Relaxed crystal structures

Li2MnPd3 (R-3m), relaxed in r2SCAN:
{"group": "R-3m", "cell": {"a": 2.817, "c": 37.524}, "sites": [["Mn", "3a", 0, 0, 0], ["Pd", "3b", 0, 0, 0.5], ["Pd", "6c", 0, 0, 0.3892], ["Li", "6c", 0, 0, 0.1127]]}

Mn3Pd2Ga (C2/m), relaxed in r2SCAN:
{"group": "C2/m", "cell": {"a": 7.345, "b": 4.558, "c": 5.403, "beta": 95.89}, "sites": [["Mn", "2a", 0, 0, 0], ["Mn", "4i", 0.334, 0, 0.3222], ["Pd", "4i", 0.332, 0, 0.819], ["Ga", "2c", 0, 0, 0.5]]}

Mn2Pd (Cmcm), relaxed in r2SCAN:
{"group": "Cmcm", "cell": {"a": 8.455, "b": 4.627, "c": 4.564}, "sites": [["Pd", "4c", 0, 0.2874, 0.25], ["Mn", "8g", 0.334, 0.2824, 0.25]]}

Mn3Pd2 (Immm), relaxed in r2SCAN:
{"group": "Immm", "cell": {"a": 2.821, "b": 3.72, "c": 14.032}, "sites": [["Mn", "2a", 0, 0, 0], ["Mn", "4i", 0, 0, 0.1974], ["Pd", "4i", 0, 0, 0.3984]]}

TiMn2Pd2 (Immm), relaxed in r2SCAN:
{"group": "Immm", "cell": {"a": 2.919, "b": 3.577, "c": 14.35}, "sites": [["Ti", "2a", 0, 0, 0], ["Mn", "4i", 0, 0, 0.2035], ["Pd", "4i", 0, 0, 0.3993]]}

Mn2Pd2GaGe (P-3m1), relaxed in r2SCAN:
{"group": "P-3m1", "cell": {"a": 4.277, "c": 11.468}, "sites": [["Mn", "1a", 0, 0, 0], ["Mn", "1b", 0, 0, 0.5], ["Mn", "2c", 0, 0, 0.2485], ["Ga", "2d", "1/3", "2/3", 0.1038], ["Pd", "2d", "1/3", "2/3", 0.8678], ["Pd", "2d", "1/3", "2/3", 0.3922], ["Ge", "2d", "1/3", "2/3", 0.6394]]}

MnPdSi (Pnma), relaxed in r2SCAN:
{"group": "Pnma", "cell": {"a": 6.228, "b": 3.709, "c": 7.343}, "sites": [["Mn", "4c", 0.031, 0.25, 0.169], ["Pd", "4c", 0.1494, 0.25, 0.565], ["Si", "4c", 0.7542, 0.25, 0.6273]]}
